Relaxed point defects in TaNb2O7F (Cmmm)

Each is one defect in a periodic cell, named by the atoms that it adds and removes. Nearby atoms may have rearranged, and its site needn't be the most stable one. Unless it was free, the lattice is the bulk crystal's, which may come from another functional.

F in place of one Ta atom (F7Nb12O42Ta5, charge -3, atomic moments summing to 0.9 μB), loosely relaxed in r2SCAN:
66
Lattice="3.227 5.359 -7.6824 -3.227 5.359 7.6824 6.4539 0 7.6824" pbc="T T T"
O 2.791 5.154 -5.882
Ta 3.18 5.343 -4.134
F 6.407 5.347 -3.838
O 1.974 6.9 -3.829
O 1.963 3.789 -3.748
O 3.341 5.359 -2.066
Ta 3.335 5.372 -0.218
O 1.995 3.883 -0.066
O 2.027 6.834 -0.052
O 4.456 3.794 -0.006
F 6.48 5.34 0.027
O 4.49 6.92 0.021
Nb 3.089 2.134 0.079
Nb -0.003 3.197 0.076
Nb 0.068 7.523 0.115
Nb 3.154 8.58 0.06
O 1.26 9.056 0.085
O 1.242 1.665 0.28
O 3.242 5.346 1.872
O 6.423 7.351 1.949
O 3.411 2.004 1.97
O 6.277 3.395 1.995
O -0.058 3.549 1.968
O 0.111 7.159 1.982
O 3.297 8.69 1.961
O 1.202 1.537 3.583
Ta 3.203 5.331 3.709
O 1.198 9.139 3.714
O 1.951 3.798 3.825
F 6.431 5.351 3.846
Nb 3.189 2.108 3.896
Nb -0.053 3.218 3.875
Nb 6.435 3.217 3.932
O 4.418 3.777 3.907
O 1.981 6.893 3.903
O 4.439 6.893 3.857
Nb -0.042 7.47 3.9
Nb 6.418 7.452 3.919
Nb 3.176 8.569 3.911
O 5.175 9.159 3.864
F -0.062 5.345 3.996
O 5.204 1.512 4.051
O 3.229 5.358 5.724
O 3.061 1.978 5.765
O 0.047 3.302 5.755
O 6.43 3.442 5.788
O 0.001 7.356 5.788
O 6.422 7.366 5.786
O 3.232 8.762 5.788
O 5.198 1.675 7.567
Ta 3.16 5.389 7.581
F 6.438 5.385 7.635
Nb 3.348 2.164 7.743
O 1.979 3.846 7.687
F -0.033 5.358 7.688
O 1.989 6.933 7.7
O 4.456 6.95 7.673
O 4.449 3.894 7.77
Nb 3.237 8.609 7.795
O 5.209 9.074 8.03
O 3.209 5.416 9.628
O 4.453 6.959 11.331
Ta 3.18 5.338 11.464
O 4.399 3.762 11.552
O 3.989 5.806 13.249
F 2.896 4.941 13.75

F in place of one Nb atom (F7Nb11O42Ta6, charge -4), loosely relaxed in r2SCAN:
66
Lattice="3.227 5.359 -7.6824 -3.227 5.359 7.6824 6.4539 0 7.6824" pbc="T T T"
O 3.126 5.25 -5.687
Ta 3.214 5.343 -3.778
O 1.972 6.873 -3.801
O 1.961 3.796 -3.628
O 3.366 5.404 -1.888
Nb 3.232 8.603 -0.175
O 2.08 3.766 -0.05
F 6.345 5.314 -0.051
O 2.013 6.918 -0.071
Nb 3.193 2.13 -0.024
Ta 3.167 5.309 0.047
O 4.468 6.931 0.028
Nb 0.021 7.516 -0.003
O 1.231 9.16 0.027
Ta -0.002 0.151 0.085
O 1.402 1.354 0.139
O 4.498 3.805 0.104
F 0.046 5.681 0.673
O -0.043 3.188 1.816
O 3.379 1.885 1.95
O 6.534 3.414 1.943
O 3.209 8.731 1.935
O 3.207 5.413 1.951
O 6.398 7.289 1.958
O -0.051 7.722 2.011
Nb -0.014 3.21 3.537
O 1.249 1.508 3.736
F -0.01 5.359 3.655
Nb 3.199 8.571 3.748
Nb 3.209 2.108 3.798
Nb 6.46 3.177 3.774
O 1.975 3.79 3.772
O 4.441 3.785 3.766
F 6.427 5.32 3.83
O 1.982 6.893 3.813
Nb 6.454 7.442 3.819
Nb 0 7.468 3.826
Ta 3.225 5.327 3.886
O 4.455 6.882 3.879
O 5.204 9.138 3.872
O 1.239 9.158 3.926
F 3.248 10.696 3.878
O 5.241 1.548 3.964
O 3.153 1.999 5.731
O 0.008 3.385 5.706
O 3.229 8.718 5.748
O 6.268 3.354 5.762
O 3.183 5.324 5.773
O 0.062 7.259 5.777
O 6.431 7.322 5.775
F 6.44 4.664 6.274
Nb 3.263 2.131 7.647
Nb 3.223 8.588 7.602
O 5.215 9.163 7.649
O 5.057 1.357 7.659
O 1.963 3.808 7.716
O 4.378 3.767 7.739
F 0.111 5.306 7.66
O 2.019 6.927 7.668
O 4.467 6.898 7.677
Ta 3.295 5.298 7.755
O 3.151 5.411 9.66
O 4.441 3.772 11.47
O 4.473 6.876 11.525
Ta 3.217 5.307 11.604
O 3.31 5.321 13.469

F in place of one Nb atom (F7Nb11O42Ta6, charge -6), loosely relaxed in r2SCAN:
66
Lattice="3.227 5.359 -7.6824 -3.227 5.359 7.6824 6.4539 0 7.6824" pbc="T T T"
O 3.517 5.395 -5.767
O 2.016 3.894 -3.963
O 2.007 6.994 -3.993
Ta 3.254 5.439 -3.89
O 3.152 5.385 -1.968
F 6.204 5.199 -0.786
O 2.04 3.627 -0.061
O 2.011 6.916 -0.071
Ta 0.032 0.198 -0.025
Nb 3.191 1.931 0
Ta 3.046 5.177 -0.024
O 4.47 6.847 -0.007
Nb 3.237 8.578 0
O 1.204 9.175 0.007
O 4.468 3.809 0.068
F 0.124 2.086 0.279
O 7.878 6.204 0.495
O 6.507 3.603 1.814
O 3.039 2.129 1.922
O 3.069 5.375 1.913
O 0.058 7.397 1.96
O 6.289 7.611 1.951
O 3.2 8.417 1.979
O -0.005 3.858 2.125
O 5.214 1.643 3.642
O 4.456 3.892 3.682
F 6.497 5.47 3.721
F 3.243 0.064 3.829
Nb 3.241 2.236 3.831
Nb 0 3.346 3.778
Ta 3.234 5.456 3.829
O 4.505 6.919 3.808
Nb 6.463 7.56 3.821
Nb 3.223 8.673 3.846
O 5.183 9.25 3.822
O 1.259 1.632 3.913
Nb 6.461 3.323 3.916
O 1.98 6.937 3.872
Nb 0.013 7.556 3.895
O 1.284 9.261 3.854
O 2.006 3.895 3.987
F -0.006 5.503 4.14
O 6.384 3.569 5.628
O 3.374 2.113 5.712
O 6.43 7.406 5.724
O 0.2 7.701 5.729
O 3.305 8.419 5.698
O 3.394 5.373 5.76
O -0.019 3.552 5.857
O -1.393 6.192 7.003
O 1.962 3.836 7.635
F 6.407 5.543 7.628
O 5.247 9.171 7.633
Nb 3.251 1.935 7.677
O 4.412 3.59 7.688
Ta 3.402 5.153 7.68
O 1.963 6.831 7.67
Nb 6.429 7.516 7.697
Nb 3.174 8.586 7.688
O 4.412 6.927 7.78
F 0.17 5.215 8.462
O 3.32 5.339 9.634
Ta 3.2 5.437 11.545
O 4.477 6.959 11.618
O 4.425 3.905 11.714
O 2.842 5.552 13.43

F in place of one Nb atom (F7Nb11O42Ta6, charge -5, atomic moments summing to 0.9 μB), loosely relaxed in r2SCAN:
66
Lattice="3.227 5.359 -7.6824 -3.227 5.359 7.6824 6.4539 0 7.6824" pbc="T T T"
O 3.385 5.26 -5.812
O 2.011 6.986 -4.062
O 2.006 3.85 -3.916
Ta 3.256 5.408 -3.948
O 3.099 5.397 -1.999
F 6.279 5.331 -0.177
Ta 0.13 0.177 -0.088
Ta 3.026 5.181 -0.081
O 4.377 6.9 -0.112
Nb 3.219 1.994 0.022
O 2.01 3.637 -0.027
O 4.459 3.83 -0.022
O 1.969 6.907 -0.035
Nb 3.179 8.583 -0.044
O 1.207 9.166 -0.036
F 0.102 2.042 0.615
O 3.133 2.145 1.916
O 6.449 3.483 1.88
O 3.166 5.382 1.888
O 6.262 7.304 1.925
O 3.211 8.527 1.942
O 0.038 7.357 1.952
O 0.04 3.996 2.124
O 5.221 1.622 3.718
Nb 0.015 3.343 3.726
O 5.224 9.196 3.717
O 1.255 1.601 3.795
O 4.475 3.871 3.8
Ta 3.246 5.421 3.781
Nb 3.247 8.642 3.842
O 1.281 9.25 3.827
Nb 3.251 2.198 3.865
F 6.508 5.419 3.918
O 2.016 6.949 3.857
O 4.502 6.919 3.883
Nb 0.026 7.539 3.923
Nb 6.494 7.544 3.872
Nb 6.475 3.295 4.032
O 2.028 3.866 3.959
F 0.037 5.505 4.189
O 3.25 1.968 5.719
O 3.311 5.376 5.749
O 6.463 7.47 5.714
O 0.223 7.697 5.731
O 3.283 8.758 5.725
O 6.395 3.327 5.759
O -0.02 3.537 5.805
O -1.46 6.327 6.985
F 6.38 5.548 7.504
O 1.947 3.827 7.647
Ta 3.383 5.229 7.642
Nb 3.083 2.102 7.724
O 4.366 3.634 7.711
O 1.987 6.868 7.655
O 4.424 6.94 7.703
Nb 6.42 7.507 7.749
Nb 3.196 8.59 7.749
O 5.24 9.183 7.682
O 4.837 1.084 7.825
F 0.161 5.267 8.292
O 3.29 5.389 9.589
F 0.04 5.411 11.412
Ta 3.208 5.425 11.5
O 4.443 3.883 11.611
O 4.497 6.917 11.615
O 2.912 5.393 13.392

O in place of one Ta atom (F6Nb12O43Ta5, charge -1, atomic moments summing to 1.7 μB), loosely relaxed in r2SCAN:
66
Lattice="3.227 5.359 -7.6824 -3.227 5.359 7.6824 6.4539 0 7.6824" pbc="T T T"
O 2.561 5.489 -5.76
O 2.02 3.727 -3.897
Ta 3.22 5.344 -3.946
O 2.024 6.976 -3.906
O 3.041 5.332 -2.024
O 1.212 1.676 -0.233
Ta 3.25 5.31 -0.157
O 4.475 3.813 -0.029
O 1.993 6.817 0.048
O 4.463 6.84 -0.046
Nb 3.269 2.119 0.064
O 1.994 3.741 0.052
F 6.509 5.378 0.059
Nb -0.002 7.494 0.12
Nb 3.128 8.522 0.102
O 1.276 9 0.343
O 3.255 5.339 1.844
O 3.266 1.906 1.924
O 6.385 3.284 1.941
O -0.051 3.467 1.943
O -0.109 7.076 1.958
O 6.385 7.482 1.959
O 3.484 8.748 1.959
O 1.233 9.202 3.598
O 1.238 1.513 3.73
Ta 3.27 5.36 3.667
O 2.034 6.947 3.728
O 2.01 3.783 3.77
O 4.469 3.795 3.848
F 6.512 5.369 3.769
Nb 3.243 2.115 3.917
Nb 6.484 3.225 3.913
Nb 0.032 3.258 3.908
O 4.5 6.904 3.888
Nb 0.035 7.45 3.874
Nb 3.244 8.603 3.895
F 3.244 10.713 3.861
O 5.249 1.521 4.015
F 0.064 5.344 4.001
Nb 6.494 7.49 3.958
O 5.253 9.204 4.066
O 3.053 5.375 5.633
O 3.127 1.995 5.747
O 6.466 3.482 5.737
O 0.101 7.398 5.726
O 3.101 8.732 5.749
O -0.018 3.291 5.78
O 6.545 7.308 5.788
O -2.681 5.598 7.203
Ta 3.087 5.363 7.459
O 5.177 1.733 7.629
O 1.948 3.782 7.621
F 6.464 5.35 7.602
F -0.045 5.382 7.611
O 4.432 6.828 7.633
Nb 6.332 3.274 7.745
O 4.399 3.936 7.663
O 1.993 6.953 7.682
Nb 3.375 8.613 7.744
O 5.242 9.064 7.672
Nb 3.262 2.143 7.774
O 3.066 5.352 9.545
Ta 3.209 5.358 11.301
O 4.464 3.87 11.576
O 4.467 6.846 11.577
O 3.547 5.378 13.69

O in place of one Ta atom (F6Nb12O43Ta5, charge -3), loosely relaxed in r2SCAN:
66
Lattice="3.227 5.359 -7.6824 -3.227 5.359 7.6824 6.4539 0 7.6824" pbc="T T T"
O 3.239 5.18 -5.867
Ta 3.224 5.323 -4.143
O 1.99 6.888 -3.89
O 1.97 3.784 -3.789
F 6.421 5.346 -3.798
O 3.334 5.451 -2.002
O 1.2 9.099 -0.444
Ta 3.267 5.451 -0.19
O 1.977 3.954 -0.08
O 4.446 3.878 0.033
F 0.002 5.408 0.008
F 6.491 5.353 0.016
O 1.995 7.018 0.004
Nb 3.134 2.241 0.083
Nb 0 3.236 0.103
O 4.477 6.959 0.055
Nb 3.243 8.635 0.06
O 1.301 1.768 0.296
O 3.194 5.372 1.887
O 6.399 7.337 1.925
O 0.016 7.369 1.943
O 3.126 8.794 1.929
O 3.435 1.981 1.974
O 6.4 3.316 1.97
O -0.027 3.589 1.961
O 1.232 1.557 3.669
Ta 3.21 5.326 3.717
F 6.438 5.331 3.743
O 1.974 3.791 3.799
O 4.435 6.895 3.828
Nb 3.2 2.106 3.885
Nb -0.03 3.195 3.875
O 4.444 3.786 3.88
F -0.039 5.361 3.932
O 1.973 6.883 3.854
Nb 6.445 7.445 3.882
Nb -0.014 7.463 3.915
Nb 3.188 8.563 3.918
O 1.206 9.113 3.871
O 5.176 9.144 3.893
Nb 6.447 3.216 3.952
O 5.223 1.524 4.068
O 0.101 3.36 5.725
O 3.155 5.351 5.737
O 6.406 7.206 5.729
O 3.086 2.004 5.774
O 6.445 3.478 5.789
O -0.024 7.344 5.809
O 3.148 8.693 5.767
O -2.528 5.082 7.024
O 5.247 1.674 7.601
Ta 3.1 5.384 7.601
O 5.174 9.039 7.627
Nb 3.394 2.139 7.724
O 1.98 3.798 7.712
O 4.435 3.905 7.749
F -0.011 5.349 7.688
O 4.425 6.83 7.733
O 1.972 6.967 7.673
Nb 6.345 7.511 7.73
Nb 3.267 8.61 7.776
O 3.104 5.375 9.649
O 4.428 3.748 11.482
Ta 3.197 5.333 11.5
O 4.449 6.905 11.505
O 3.485 5.204 13.418

O in place of one Ta atom (F6Nb12O43Ta5, charge -5), loosely relaxed in r2SCAN:
66
Lattice="3.227 5.359 -7.6824 -3.227 5.359 7.6824 6.4539 0 7.6824" pbc="T T T"
O 3.26 5.356 -5.853
Ta 3.248 5.352 -4.129
O 1.989 3.799 -3.872
F 6.439 5.359 -3.852
O 2.002 6.914 -3.874
O 3.397 5.341 -2.007
Ta 3.362 5.354 -0.18
Nb 3.125 2.168 0.02
O 2.008 3.915 -0.023
F 6.491 5.358 0.027
O 2.021 6.799 -0.048
O 4.495 6.915 0.017
Nb 3.124 8.541 0.04
Nb -0.009 3.214 0.066
O 4.478 3.791 0.065
Nb 0.008 7.506 0.074
O 1.279 1.715 0.179
O 1.275 8.991 0.205
O 3.291 5.375 1.91
O 3.316 2.015 1.973
O 6.362 3.38 1.974
O 0.01 3.615 1.963
O 0.026 7.105 1.957
O 6.321 7.365 1.963
O 3.32 8.682 1.958
O 1.243 1.583 3.771
O 1.984 3.813 3.813
Ta 3.219 5.365 3.752
O 1.996 6.916 3.826
O 1.235 9.125 3.759
O 5.216 1.579 3.856
Nb 3.232 2.14 3.857
Nb -0.012 3.227 3.859
Nb 6.449 3.23 3.867
O 4.454 3.824 3.948
F 6.466 5.361 3.88
O 4.468 6.895 3.949
Nb -0.009 7.484 3.854
Nb 6.466 7.485 3.875
Nb 3.228 8.583 3.871
O 5.194 9.16 3.873
F -0.01 5.36 4.028
O 3.049 5.365 5.709
O 3.202 1.951 5.778
O -0.023 3.344 5.754
O 6.49 3.316 5.778
O 0.008 7.385 5.767
O 6.502 7.407 5.765
O 3.17 8.771 5.781
F 6.447 5.36 7.548
O 4.433 3.905 7.599
Ta 3.081 5.362 7.608
O 4.444 6.813 7.622
Nb 3.336 2.16 7.712
O 1.952 3.789 7.674
F -0.023 5.361 7.682
O 1.97 6.946 7.692
Nb 3.327 8.565 7.706
O 5.185 1.721 7.914
O 5.184 9.008 7.855
O 3.141 5.353 9.553
O 4.456 3.784 11.445
Ta 3.216 5.356 11.459
O 4.476 6.913 11.465
O 3.261 5.362 13.297
O 3.251 5.363 14.577

O in place of one Ta atom (F6Nb12O43Ta5, charge -2, atomic moments summing to 0.9 μB), loosely relaxed in r2SCAN:
66
Lattice="3.227 5.359 -7.6824 -3.227 5.359 7.6824 6.4539 0 7.6824" pbc="T T T"
O 3.37 5.175 -5.9
Ta 3.204 5.319 -4.18
O 1.991 6.931 -3.97
O 1.969 3.747 -3.875
F 6.412 5.345 -3.795
O 3.217 5.441 -2.045
O 1.224 9.03 -0.473
Ta 3.26 5.448 -0.234
O 4.453 3.879 -0.03
O 1.976 3.968 0.019
O 4.483 6.958 -0.001
Nb 3.132 2.243 0.106
Nb -0.021 3.26 0.136
F 6.494 5.356 0.079
O 1.995 7.005 0.064
Nb 3.25 8.624 0.08
O 1.282 1.776 0.227
O 3.312 5.383 1.837
O 3.154 8.814 1.937
O 3.436 1.964 1.968
O 6.384 3.225 1.981
O -0.152 3.62 1.982
O -0.065 7.299 1.962
O 6.38 7.448 1.951
Ta 3.257 5.325 3.642
O 1.228 1.55 3.705
O 1.997 3.782 3.695
F 6.458 5.331 3.726
O 1.999 6.893 3.766
Nb 3.198 2.09 3.901
Nb 0.011 3.211 3.898
O 4.462 3.774 3.903
O 4.453 6.905 3.862
Nb 0.019 7.449 3.941
Nb 6.461 7.458 3.927
Nb 3.187 8.571 3.928
O 1.202 9.118 3.897
O 5.196 9.185 3.893
O 5.236 1.478 4.046
Nb 6.46 3.2 3.98
F 0.023 5.357 3.964
O 3.023 5.341 5.64
O 0.16 3.349 5.739
O 6.422 7.184 5.749
O 3.121 2.013 5.774
O 6.478 3.463 5.801
O 0.012 7.357 5.816
O 3.188 8.703 5.771
O -2.456 5.144 6.917
Ta 3.086 5.388 7.457
O 4.422 3.92 7.615
O 4.41 6.83 7.612
O 5.232 1.687 7.714
F -0.049 5.345 7.672
F 6.442 5.406 7.691
O 1.965 6.955 7.683
O 5.181 9.037 7.721
Nb 3.377 2.153 7.756
O 1.978 3.821 7.752
Nb 6.33 7.497 7.767
Nb 3.252 8.608 7.793
O 3.223 5.38 9.556
Ta 3.209 5.332 11.324
O 4.427 3.827 11.718
O 4.452 6.83 11.675
O 3.118 5.205 13.712

O in place of one Ta atom (F6Nb12O43Ta5, charge -4, atomic moments summing to 0.9 μB), loosely relaxed in r2SCAN:
66
Lattice="3.227 5.359 -7.6824 -3.227 5.359 7.6824 6.4539 0 7.6824" pbc="T T T"
O 3.244 5.332 -5.87
Ta 3.235 5.357 -4.145
O 1.99 3.793 -3.874
O 2.003 6.931 -3.884
F 6.433 5.357 -3.823
O 3.368 5.381 -2.025
Ta 3.362 5.365 -0.204
O 4.474 3.792 0.025
O 2.009 3.924 -0.026
F 6.489 5.357 0.027
O 2.022 6.809 0.017
O 4.492 6.928 0.019
Nb 3.122 8.554 0.05
O 1.253 9.004 0.036
Nb 3.129 2.175 0.052
Nb -0.002 3.231 0.079
Nb 0.005 7.488 0.078
O 1.286 1.74 0.255
O 3.328 5.36 1.887
O 3.392 1.99 1.98
O 6.325 3.343 1.981
O -0.053 3.613 1.968
O 0.03 7.145 1.968
O 6.381 7.363 1.958
O 3.273 8.714 1.959
O 1.243 1.586 3.727
Ta 3.242 5.356 3.711
O 1.988 3.813 3.769
F 6.47 5.358 3.84
O 2.004 6.908 3.825
O 1.228 9.128 3.792
O 5.227 1.554 3.946
Nb 3.222 2.136 3.87
Nb -0.002 3.234 3.869
Nb 6.46 3.23 3.892
O 4.47 6.898 3.918
Nb 0.002 7.48 3.878
Nb 6.466 7.487 3.89
Nb 3.216 8.584 3.888
O 5.194 9.158 3.855
O 4.457 3.812 3.95
F 0.001 5.361 4.021
O 3.065 5.344 5.692
O 3.151 1.976 5.772
O 0.037 3.33 5.753
O 6.499 3.367 5.78
O -0.008 7.37 5.781
O 6.476 7.351 5.763
O 3.195 8.746 5.782
Ta 3.084 5.357 7.552
F 6.451 5.363 7.572
O 4.446 6.799 7.629
O 5.202 1.711 7.73
Nb 3.331 2.157 7.723
O 1.952 3.794 7.691
O 4.427 3.909 7.678
F -0.035 5.359 7.678
O 1.976 6.934 7.689
Nb 3.323 8.557 7.736
O 5.173 8.987 7.877
O 3.122 5.372 9.571
Ta 3.207 5.361 11.41
O 4.444 3.813 11.527
O 4.476 6.907 11.468
O 3.272 5.355 13.337
O 3.251 5.369 14.609

O in place of one Nb atom (F6Nb11O43Ta6, charge -1), loosely relaxed in r2SCAN:
66
Lattice="3.227 5.359 -7.6824 -3.227 5.359 7.6824 6.4539 0 7.6824" pbc="T T T"
O 2.863 5.3 -5.739
Ta 3.225 5.405 -3.804
O 2.012 6.958 -3.816
O 1.969 3.787 -3.587
O 3.278 5.427 -1.922
Nb 3.27 8.564 -0.187
O 2.06 3.721 -0.123
Ta 3.163 5.275 0.031
F 0.067 5.488 0.021
O 2.044 6.938 -0.031
O 4.494 6.859 0.029
Nb 3.143 2.154 0.081
O 4.593 3.975 0.097
F 6.647 5.372 0.052
Nb 0.026 7.401 0.097
O 1.285 9.154 0.091
Ta 0.103 10.68 0.102
O 1.444 1.235 0.214
O 0.039 3.309 1.805
O 3.471 2.031 1.947
O 3.09 5.362 1.949
O 6.575 7.271 1.922
O 3.272 8.766 1.889
O 6.548 3.337 1.951
O -0.046 7.459 1.969
Nb 0.032 3.26 3.524
O 1.287 1.488 3.659
Nb 6.498 3.258 3.704
F 0.068 5.387 3.748
Nb 3.247 8.609 3.678
O 2.037 3.77 3.821
O 4.509 6.888 3.808
O 2.036 6.964 3.842
O 1.226 9.201 3.787
Nb 3.253 2.125 3.892
O 4.526 3.859 3.89
Ta 3.232 5.361 3.868
Nb 0.038 7.491 3.939
Nb 6.501 7.508 3.923
O 5.234 9.159 3.861
O 5.292 1.632 4.02
F 6.512 5.326 4.018
O 0.039 3.402 5.716
O 3.216 8.82 5.707
O 3.136 1.968 5.751
O 3.1 5.327 5.785
O 0.076 7.276 5.792
O 6.486 7.443 5.759
O 5.21 3.649 6.514
O 6.093 2.727 6.868
O 5.23 1.549 7.336
Nb 3.283 8.651 7.505
O 1.98 7.082 7.602
O 5.253 9.089 7.622
O 2.049 3.713 7.744
O 4.44 3.892 7.75
F 0.31 5.31 7.679
Ta 3.006 5.479 7.728
O 4.417 6.865 7.651
Nb 3.194 2.083 7.759
O 3.056 5.425 9.62
O 4.474 3.849 11.416
F 0.082 5.373 11.485
O 4.493 6.91 11.536
Ta 3.246 5.358 11.61
O 3.321 5.285 13.475

O in place of one Nb atom (F6Nb11O43Ta6, charge -3), loosely relaxed in r2SCAN:
66
Lattice="3.227 5.359 -7.6824 -3.227 5.359 7.6824 6.4539 0 7.6824" pbc="T T T"
O 3.121 5.253 -5.691
Ta 3.21 5.365 -3.762
O 1.964 6.884 -3.789
O 1.949 3.809 -3.583
O 3.411 5.444 -1.893
O 2.072 3.784 -0.183
Nb 3.332 8.606 -0.156
Nb 3.177 2.174 -0.078
O 2.097 6.979 -0.081
Ta 3.187 5.306 0.049
F 6.415 5.299 0.046
O 4.521 6.9 0.043
Nb 0.101 7.52 -0.04
O 1.28 9.189 -0.004
Ta 0.031 0.133 0.098
O 1.431 1.342 0.083
O 4.524 3.838 0.087
F 0.193 5.682 0.576
O -0.123 3.258 1.842
O 3.326 1.953 1.91
O 3.177 5.371 1.941
O 6.463 7.353 1.942
O 3.253 8.73 1.928
O 6.512 3.357 2.002
O -0.114 7.689 1.992
Nb -0.037 3.226 3.562
O 1.234 1.525 3.707
Nb 3.195 2.119 3.75
F -0.019 5.374 3.669
O 1.97 6.922 3.724
Nb 3.185 8.589 3.74
O 5.214 1.525 3.808
Nb 6.44 3.216 3.85
O 1.966 3.788 3.765
Nb -0.019 7.48 3.8
Nb 6.44 7.467 3.789
F 3.211 10.692 3.822
O 4.416 3.804 3.857
F 6.421 5.344 3.868
Ta 3.18 5.35 3.893
O 4.445 6.884 3.873
O 1.22 9.162 3.903
O 5.192 9.154 3.857
O 3.169 1.853 5.703
O 0.114 3.431 5.735
O 6.16 3.287 5.794
O 2.995 5.429 5.764
O 0.174 7.219 5.773
O 6.435 7.283 5.783
O 3.212 8.684 5.78
O 5.909 3.849 6.991
O 4.459 3.813 7.28
Nb 3.299 2.037 7.578
O 4.514 6.867 7.642
Nb 3.286 8.618 7.633
O 5.1 1.405 7.701
O 2.164 3.748 7.732
F 0.243 5.297 7.728
Ta 3.192 5.453 7.747
O 5.241 9.158 7.663
O 2.033 6.966 7.785
O 3.335 5.305 9.626
O 4.432 3.778 11.581
Ta 3.208 5.338 11.615
O 4.464 6.89 11.608
O 3.203 5.344 13.476

O in place of one Nb atom (F6Nb11O43Ta6, charge -5), loosely relaxed in r2SCAN:
66
Lattice="3.227 5.359 -7.6824 -3.227 5.359 7.6824 6.4539 0 7.6824" pbc="T T T"
O 3.247 5.29 -5.722
O 1.977 6.912 -3.917
O 1.997 3.817 -3.836
Ta 3.221 5.377 -3.831
F 6.455 5.364 -3.811
O 3.074 5.386 -1.913
O 4.497 3.826 -0.117
O 4.466 6.911 -0.077
Nb 3.22 8.608 -0.127
Ta 0.002 0.154 0.03
O 1.427 1.334 0.045
Nb 3.208 2.138 0.041
Ta 3.164 5.325 0.017
F 6.346 5.317 -0.005
Nb 0.006 7.527 0.016
O 1.222 9.175 -0.009
O 2.022 6.938 0.054
O 2.131 3.771 0.219
F 0.02 5.588 0.192
O -0.007 3.29 1.86
O 6.436 3.318 1.885
O 3.371 5.436 1.947
O 3.205 8.742 1.946
O 3.347 1.922 1.959
O 6.313 7.273 1.958
O 0.027 7.519 1.962
Nb -0.011 3.251 3.582
O 1.255 1.537 3.832
O 1.991 3.826 3.777
O 4.438 3.813 3.843
F 0.015 5.375 3.753
F 6.445 5.377 3.842
O 1.988 6.913 3.82
Nb 6.462 7.514 3.845
Nb 3.222 8.607 3.81
O 5.221 9.179 3.83
O 5.196 1.544 3.888
Nb 3.231 2.143 3.859
Nb 6.45 3.26 3.864
Ta 3.235 5.377 3.852
O 4.471 6.918 3.93
Nb -0.004 7.502 3.864
O 1.234 9.188 3.951
O 6.471 3.283 5.679
O -0.036 3.395 5.734
O 6.506 7.356 5.745
O 3.283 8.734 5.729
O 3.21 2.007 5.754
O 3.2 5.328 5.762
O -0.002 7.325 5.759
O 6.487 3.333 6.944
O 1.991 6.926 7.638
O 5.041 1.344 7.741
Nb 3.252 2.132 7.713
O 1.945 3.8 7.7
F 0.124 5.317 7.691
Ta 3.274 5.32 7.712
O 4.456 6.908 7.662
Nb 3.218 8.604 7.682
O 5.221 9.173 7.665
O 4.328 3.77 7.801
O 3.129 5.428 9.619
O 4.439 3.822 11.456
Ta 3.215 5.402 11.549
O 4.5 6.879 11.476
O 3.245 5.359 13.434

O in place of one Nb atom (F6Nb11O43Ta6, charge -2, atomic moments summing to 0.9 μB), loosely relaxed in r2SCAN:
66
Lattice="3.227 5.359 -7.6824 -3.227 5.359 7.6824 6.4539 0 7.6824" pbc="T T T"
O 3.083 5.219 -5.681
Ta 3.215 5.396 -3.756
O 1.974 6.919 -3.832
O 1.936 3.819 -3.579
O 3.319 5.447 -1.885
Nb 3.332 8.59 -0.189
Nb 3.155 2.17 -0.07
O 2.048 3.773 -0.14
O 4.523 3.855 0.023
O 4.512 6.878 0.008
O 2.088 6.971 -0.011
Nb 0.087 7.515 -0.043
O 1.28 9.183 -0.016
Ta 0.025 0.101 0.125
O 1.444 1.303 0.134
Ta 3.179 5.296 0.069
F 6.418 5.278 0.107
F 0.141 5.653 0.504
O -0.094 3.266 1.802
O 3.37 2.025 1.927
O 3.273 8.74 1.888
O 6.51 3.346 1.968
O 3.257 5.333 1.967
O 6.428 7.315 1.956
O -0.142 7.66 1.985
Nb -0.016 3.254 3.525
O 1.248 1.531 3.707
Nb 6.459 3.25 3.733
F -0.007 5.388 3.669
O 1.984 6.938 3.705
Nb 3.195 8.608 3.683
O 5.24 1.579 3.822
Nb 3.215 2.135 3.765
O 1.997 3.796 3.765
Nb -0.01 7.501 3.801
Nb 6.456 7.501 3.793
Ta 3.198 5.379 3.912
O 4.456 6.906 3.898
O 1.223 9.181 3.892
O 5.2 9.175 3.85
O 4.472 3.83 4.005
F 6.44 5.323 3.962
O 3.192 1.81 5.716
O 0.101 3.396 5.706
O 3.214 8.734 5.727
O 2.954 5.43 5.781
O 0.147 7.234 5.773
O 6.462 7.286 5.777
O 6.155 2.972 6.018
O 5.894 3.863 6.89
O 4.465 3.815 7.316
Nb 3.277 8.621 7.533
Nb 3.287 1.996 7.591
O 4.478 6.864 7.6
O 5.23 9.145 7.646
O 5.092 1.391 7.747
O 2.187 3.715 7.732
F 0.294 5.283 7.707
Ta 3.125 5.474 7.76
O 2.012 7.005 7.776
O 3.295 5.348 9.629
F 0.008 5.353 11.448
O 4.445 3.816 11.551
Ta 3.211 5.356 11.634
O 4.454 6.93 11.623
O 3.188 5.368 13.487
